Relaxed crystal structures

ScWP2 (P63/mmc), relaxed in r2SCAN+rVV10:
{"group": "P6_3/mmc", "cell": {"a": 3.554, "c": 11.915}, "sites": [["Sc", "2a", 0, 0, 0], ["W", "2c", "1/3", "2/3", 0.25], ["P", "4f", "1/3", "2/3", 0.6347]]}

ScWP2 (P-1), relaxed in r2SCAN+rVV10:
{"group": "P-1", "cell": {"a": 7.047, "b": 7.213, "c": 6.048, "alpha": 89.9, "beta": 89.72, "gamma": 119.54}, "sites": [["W", "2i", 0.7029, 0.7116, 0.4992], ["W", "2i", 0.7473, 0.3064, 0.4976], ["Sc", "2i", 0.7661, 0.7811, 0.0034], ["Sc", "2i", 0.75, 0.2493, -0.0148], ["P", "2i", 0.4145, 0.5691, 0.77], ["P", "2i", 0.9266, 0.6087, 0.7345], ["P", "2i", 0.4122, 0.0632, 0.7056], ["P", "2i", 0.9118, 0.0884, 0.6834]]}

ScWP2 (P3), relaxed in r2SCAN+rVV10:
{"group": "P3", "cell": {"a": 6.476, "c": 35.111}, "sites": [["P", "1c", "2/3", "1/3", 0.002], ["P", "3d", 0.1746, 0.3365, -0.001], ["W", "1a", 0, 0, 0.0436], ["W", "3d", 0.496, -0.0023, 0.0446], ["P", "1c", "2/3", "1/3", 0.0889], ["P", "3d", 0.1679, 0.3319, 0.0893], ["W", "1a", 0, 0, 0.1349], ["W", "3d", 0.4992, 0.0003, 0.1347], ["P", "1c", "2/3", "1/3", 0.1797], ["P", "3d", 0.1677, 0.3338, 0.1798], ["W", "1a", 0, 0, 0.2258], ["W", "3d", 0.4989, -0.0006, 0.2253], ["P", "1c", "2/3", "1/3", 0.2708], ["P", "3d", 0.1676, 0.3322, 0.271], ["W", "1a", 0, 0, 0.3176], ["W", "3d", 0.4932, -0.0077, 0.3157], ["P", "1c", "2/3", "1/3", 0.3582], ["P", "3d", 0.1716, 0.3335, 0.3637], ["Sc", "1a", 0, 0, 0.4181], ["W", "3d", 0.5114, 0.03, 0.4044], ["P", "3d", 0.3255, 0.3248, 0.4623], ["Sc", "3d", 0.3342, -0.0012, 0.5064], ["P", "1a", 0, 0, 0.549], ["P", "1b", "1/3", "2/3", 0.5485], ["P", "1c", "2/3", "1/3", 0.5485], ["Sc", "3d", 0.3327, 0.3326, 0.5929], ["P", "3d", 0.3335, 0, 0.636], ["Sc", "1a", 0, 0, 0.6798], ["Sc", "1b", "1/3", "2/3", 0.6797], ["Sc", "1c", "2/3", "1/3", 0.6797], ["P", "3d", 0.3332, 0.3332, 0.7233], ["Sc", "3d", 0.3333, 0, 0.7664], ["P", "1a", 0, 0, 0.8109], ["P", "1b", "1/3", "2/3", 0.8108], ["P", "1c", "2/3", "1/3", 0.8103], ["Sc", "3d", 0.3342, 0.3335, 0.8527], ["P", "3d", 0.3251, -0.0081, 0.8986], ["Sc", "1a", 0, 0, 0.9435], ["Sc", "1b", "1/3", "2/3", 0.9425], ["Sc", "1c", "2/3", "1/3", 0.9309]]}

ScWP2 (P1), relaxed in r2SCAN+rVV10:
{"group": "P1", "cell": {"a": 6.474, "b": 6.488, "c": 34.96, "alpha": 88.53, "beta": 91.34, "gamma": 120.01}, "sites": [["P", "1a", 0.667, 0.333, 0.002], ["P", "1a", 0.1753, 0.3374, -0.001], ["P", "1a", 0.6637, 0.8383, -0.001], ["P", "1a", 0.1617, 0.826, -0.001], ["W", "1a", 0.0038, -0.0035, 0.0438], ["W", "1a", 0.4996, -0.0066, 0.0448], ["W", "1a", 0.0061, 0.4942, 0.0448], ["W", "1a", 0.506, 0.4999, 0.0448], ["P", "1a", 0.6737, 0.3242, 0.0894], ["P", "1a", 0.1752, 0.3235, 0.0896], ["P", "1a", 0.6751, 0.8271, 0.0897], ["P", "1a", 0.171, 0.8234, 0.0897], ["W", "1a", 0.0108, -0.0128, 0.1354], ["W", "1a", 0.5101, -0.013, 0.1352], ["W", "1a", 0.01, 0.4855, 0.1352], ["W", "1a", 0.5119, 0.487, 0.1353], ["P", "1a", 0.6804, 0.3147, 0.1804], ["P", "1a", 0.1817, 0.3161, 0.1805], ["P", "1a", 0.6804, 0.8155, 0.1805], ["P", "1a", 0.1796, 0.8144, 0.1805], ["W", "1a", 0.0183, -0.021, 0.2267], ["W", "1a", 0.5163, -0.0239, 0.2261], ["W", "1a", 0.0173, 0.4766, 0.2263], ["W", "1a", 0.5181, 0.4775, 0.2264], ["P", "1a", 0.6856, 0.3015, 0.2718], ["P", "1a", 0.1911, 0.3109, 0.2723], ["P", "1a", 0.6875, 0.8064, 0.2719], ["P", "1a", 0.1854, 0.8047, 0.2718], ["W", "1a", 0.0275, -0.0251, 0.3181], ["W", "1a", 0.5178, -0.0392, 0.3169], ["W", "1a", 0.0193, 0.4684, 0.3174], ["W", "1a", 0.534, 0.4707, 0.3174], ["P", "1a", 0.6869, 0.2823, 0.3653], ["P", "1a", 0.2059, 0.3138, 0.3622], ["P", "1a", 0.7021, 0.7992, 0.3628], ["P", "1a", 0.182, 0.7946, 0.3634], ["Sc", "1a", 0.0419, 0.0018, 0.4143], ["W", "1a", 0.515, -0.0736, 0.405], ["W", "1a", 0.0203, 0.4657, 0.4093], ["W", "1a", 0.5686, 0.4848, 0.4088], ["P", "1a", 0.2684, 0.3786, 0.4574], ["P", "1a", 0.6752, 0.1071, 0.4609], ["P", "1a", 0.9142, 0.6578, 0.4583], ["Sc", "1a", 0.2922, 0.0487, 0.5027], ["Sc", "1a", 0.9748, 0.3881, 0.5085], ["Sc", "1a", 0.6254, 0.7107, 0.5013], ["P", "1a", 0.9647, 0.0377, 0.5467], ["P", "1a", 0.3087, 0.7228, 0.5464], ["P", "1a", 0.6265, 0.3778, 0.5467], ["Sc", "1a", 0.3027, 0.3739, 0.5913], ["Sc", "1a", 0.6385, 0.0446, 0.5914], ["Sc", "1a", 0.9679, 0.706, 0.5913], ["P", "1a", 0.3057, 0.0371, 0.6344], ["P", "1a", 0.9735, 0.3715, 0.6346], ["P", "1a", 0.6391, 0.7043, 0.6343], ["Sc", "1a", 0.9759, 0.033, 0.6785], ["Sc", "1a", 0.3097, 0.7007, 0.6785], ["Sc", "1a", 0.6421, 0.3666, 0.6785], ["P", "1a", 0.3123, 0.3625, 0.7221], ["P", "1a", 0.6461, 0.0293, 0.7222], ["P", "1a", 0.9792, 0.6958, 0.7221], ["Sc", "1a", 0.3157, 0.0251, 0.7655], ["Sc", "1a", 0.9825, 0.3585, 0.7655], ["Sc", "1a", 0.6491, 0.6918, 0.7655], ["P", "1a", 0.9858, 0.0206, 0.8101], ["P", "1a", 0.3191, 0.6874, 0.81], ["P", "1a", 0.6524, 0.3541, 0.8095], ["Sc", "1a", 0.3231, 0.3502, 0.852], ["Sc", "1a", 0.6553, 0.0174, 0.852], ["Sc", "1a", 0.9882, 0.6823, 0.852], ["P", "1a", 0.3176, 1.0039, 0.8982], ["P", "1a", 1.0003, 0.345, 0.8982], ["P", "1a", 0.6592, 0.687, 0.8981], ["Sc", "1a", 0.9959, 0.0073, 0.9432], ["Sc", "1a", 0.3289, 0.6742, 0.9422], ["Sc", "1a", 0.6612, 0.3425, 0.9305]]}

ScWP2 (P3), relaxed in r2SCAN+rVV10:
{"group": "P3", "cell": {"a": 6.526, "c": 16.612}, "sites": [["P", "1c", "2/3", "1/3", 0.005], ["P", "3d", 0.1748, 0.3367, -0.0012], ["W", "1a", 0, 0, 0.0914], ["W", "3d", 0.4968, -0.0003, 0.0948], ["P", "1c", "2/3", "1/3", 0.1891], ["P", "3d", 0.168, 0.331, 0.1887], ["W", "1a", 0, 0, 0.2831], ["W", "3d", 0.4982, 0.0006, 0.2842], ["P", "1c", "2/3", "1/3", 0.3768], ["P", "3d", 0.1727, 0.3378, 0.38], ["W", "1a", 0, 0, 0.4671], ["Sc", "3d", 0.4877, 0.0045, 0.4935], ["P", "1a", 0, 0, 0.6034], ["P", "1b", "1/3", "2/3", 0.6007], ["P", "1c", "2/3", "1/3", 0.6029], ["Sc", "3d", 0.3377, 0.3371, 0.693], ["P", "3d", 0.3256, -0.0078, 0.787], ["Sc", "1a", 0, 0, 0.8816], ["Sc", "1b", "1/3", "2/3", 0.8798], ["Sc", "1c", "2/3", "1/3", 0.855]]}

ScWP2 (P-1), relaxed in r2SCAN+rVV10:
{"group": "P-1", "cell": {"a": 7.076, "b": 7.249, "c": 6.27, "alpha": 106.78, "beta": 73.16, "gamma": 119.79}, "sites": [["W", "2i", 0.705, 0.7122, 0.496], ["W", "2i", 0.7488, 0.3056, 0.4969], ["Sc", "1a", 0, 0, 0], ["Sc", "1c", 0, 0.5, 0], ["Sc", "1d", 0.5, 0, 0], ["Sc", "1e", 0.5, 0.5, 0], ["P", "2i", 0.3737, 0.6217, 0.767], ["P", "2i", 0.8857, 0.6446, 0.7352], ["P", "2i", 0.3793, 0.101, 0.7069], ["P", "2i", 0.8809, 0.1208, 0.6904]]}

ScWP2 (P63mc), relaxed in r2SCAN+rVV10:
{"group": "P6_3mc", "cell": {"a": 7.21, "c": 11.667}, "sites": [["W", "6c", 0.806, 0.194, 0.135], ["W", "2b", "2/3", "1/3", 0.3568], ["Sc", "2b", "1/3", "2/3", 0.1292], ["Sc", "6c", 0.1548, 0.8452, 0.3659], ["P", "2a", 0, 0, 0.2073], ["P", "6c", 0.5005, 0.4995, 0.2557], ["P", "2b", "2/3", "1/3", -0.0077], ["P", "6c", 0.1625, 0.8375, 0.0089]]}

ScWP2 (P1), no spin, relaxed in r2SCAN+rVV10:
{"group": "P1", "cell": {"a": 6.479, "b": 6.473, "c": 34.99, "alpha": 88.69, "beta": 92.81, "gamma": 119.89}, "sites": [["P", "1a", 0.667, 0.333, 0.002], ["P", "1a", 0.1736, 0.3354, -0.001], ["P", "1a", 0.6637, 0.838, -0.0011], ["P", "1a", 0.1618, 0.8244, -0.0011], ["W", "1a", 0.0119, -0.0005, 0.0437], ["W", "1a", 0.5079, -0.0025, 0.0448], ["W", "1a", 0.0142, 0.4984, 0.0448], ["W", "1a", 0.5131, 0.504, 0.0448], ["P", "1a", 0.6906, 0.3337, 0.0892], ["P", "1a", 0.1916, 0.332, 0.0896], ["P", "1a", 0.6923, 0.8363, 0.0896], ["P", "1a", 0.1886, 0.8326, 0.0897], ["W", "1a", 0.0366, 0.0009, 0.1352], ["W", "1a", 0.5361, 0.0015, 0.1352], ["W", "1a", 0.0359, 0.5002, 0.1352], ["W", "1a", 0.5369, 0.5011, 0.1353], ["P", "1a", 0.7155, 0.3349, 0.1804], ["P", "1a", 0.2154, 0.3349, 0.1805], ["P", "1a", 0.7156, 0.8347, 0.1804], ["P", "1a", 0.2157, 0.8345, 0.1805], ["W", "1a", 0.0617, 0.0023, 0.2263], ["W", "1a", 0.5621, 0.0022, 0.226], ["W", "1a", 0.0611, 0.5021, 0.2263], ["W", "1a", 0.5598, 0.5012, 0.2267], ["P", "1a", 0.7401, 0.3355, 0.2719], ["P", "1a", 0.2356, 0.3342, 0.2722], ["P", "1a", 0.7414, 0.8351, 0.2718], ["P", "1a", 0.2446, 0.8382, 0.2717], ["W", "1a", 0.0854, -0.0025, 0.3174], ["W", "1a", 0.5929, 0.0037, 0.3169], ["W", "1a", 0.0834, 0.5097, 0.3173], ["W", "1a", 0.5793, 0.4993, 0.318], ["P", "1a", 0.7625, 0.3421, 0.3628], ["P", "1a", 0.248, 0.3313, 0.3622], ["P", "1a", 0.7672, 0.8265, 0.3634], ["P", "1a", 0.2796, 0.8431, 0.3652], ["W", "1a", 0.1039, -0.0142, 0.4093], ["W", "1a", 0.6421, 1.0206, 0.405], ["W", "1a", 0.0846, 0.5151, 0.4087], ["Sc", "1a", 0.5688, 0.4706, 0.4143], ["P", "1a", 0.1992, 0.3132, 0.4574], ["P", "1a", 0.4719, -0.0086, 0.4609], ["P", "1a", 0.9207, 0.6796, 0.4583], ["Sc", "1a", 0.1983, 0.0016, 0.5085], ["Sc", "1a", 0.8745, 0.3308, 0.5013], ["Sc", "1a", 0.5366, 0.6594, 0.5027], ["P", "1a", 0.87, -0.0055, 0.5464], ["P", "1a", 0.2152, 0.6573, 0.5467], ["P", "1a", 0.5552, 0.3357, 0.5467], ["Sc", "1a", 0.2266, 0.3301, 0.5913], ["Sc", "1a", 0.556, -0.0048, 0.5914], ["Sc", "1a", 0.8945, 0.6631, 0.5913], ["P", "1a", 0.2364, -0.0039, 0.6345], ["P", "1a", 0.9036, 0.3289, 0.6343], ["P", "1a", 0.5707, 0.6627, 0.6344], ["Sc", "1a", 0.9147, -0.0042, 0.6784], ["Sc", "1a", 0.2488, 0.6623, 0.6785], ["Sc", "1a", 0.5824, 0.3297, 0.6784], ["P", "1a", 0.2602, 0.3295, 0.7221], ["P", "1a", 0.5934, -0.0038, 0.7221], ["P", "1a", 0.9271, 0.663, 0.7221], ["Sc", "1a", 0.2716, -0.0037, 0.7654], ["Sc", "1a", 0.9384, 0.3296, 0.7654], ["Sc", "1a", 0.6051, 0.663, 0.7654], ["P", "1a", 0.9504, -0.0032, 0.81], ["P", "1a", 0.2837, 0.6634, 0.8099], ["P", "1a", 0.617, 0.3301, 0.8095], ["Sc", "1a", 0.2959, 0.3306, 0.852], ["Sc", "1a", 0.6278, -0.0025, 0.852], ["Sc", "1a", 0.961, 0.6627, 0.852], ["P", "1a", 0.2991, 0.9893, 0.8982], ["P", "1a", 0.9822, 0.3308, 0.898], ["P", "1a", 0.6409, 0.6721, 0.8982], ["Sc", "1a", 0.9855, -0.002, 0.9431], ["Sc", "1a", 0.3193, 0.6644, 0.9422], ["Sc", "1a", 0.6495, 0.3305, 0.9306]]}

ScWP2 (P21/c), relaxed in r2SCAN+rVV10:
{"group": "P2_1/c", "cell": {"a": 33.408, "b": 5.484, "c": 7.285, "beta": 91.4}, "sites": [["Sc", "4e", 0.0277, 0.2498, 0.1281], ["Sc", "4e", 0.085, 0.7504, 0.3845], ["Sc", "4e", 0.1392, 0.2501, 0.1406], ["Sc", "4e", 0.1989, 0.7485, 0.897], ["Sc", "4e", 0.2477, 0.2476, 0.1524], ["W", "4e", 0.3262, 0.5137, 0.6106], ["W", "4e", 0.3322, -0.0032, 0.708], ["W", "4e", 0.4072, 0.5106, 0.4099], ["W", "4e", 0.4195, 0.009, 0.5081], ["W", "4e", 0.495, 0.5091, 0.2009], ["P", "4e", 0.0289, 0.7502, 0.1283], ["P", "4e", 0.0837, 0.2491, 0.3844], ["P", "4e", 0.1429, 0.7501, 0.6411], ["P", "4e", 0.1947, 0.2446, 0.8968], ["P", "4e", 0.2628, 0.74, 0.1552], ["P", "4e", 0.3017, 0.1923, 0.4096], ["P", "4e", 0.3536, 0.6728, 0.9132], ["P", "4e", 0.3875, 0.1818, 0.2074], ["P", "4e", 0.4399, 0.6813, 0.7121], ["P", "4e", 0.4731, 0.1789, 0.997]]}

WP (Pnma), relaxed in r2SCAN+rVV10:
{"group": "Pnma", "cell": {"a": 5.721, "b": 3.254, "c": 6.204}, "sites": [["W", "4c", 0.0136, 0.25, 0.1875], ["P", "4c", 0.1843, 0.25, 0.5671]]}
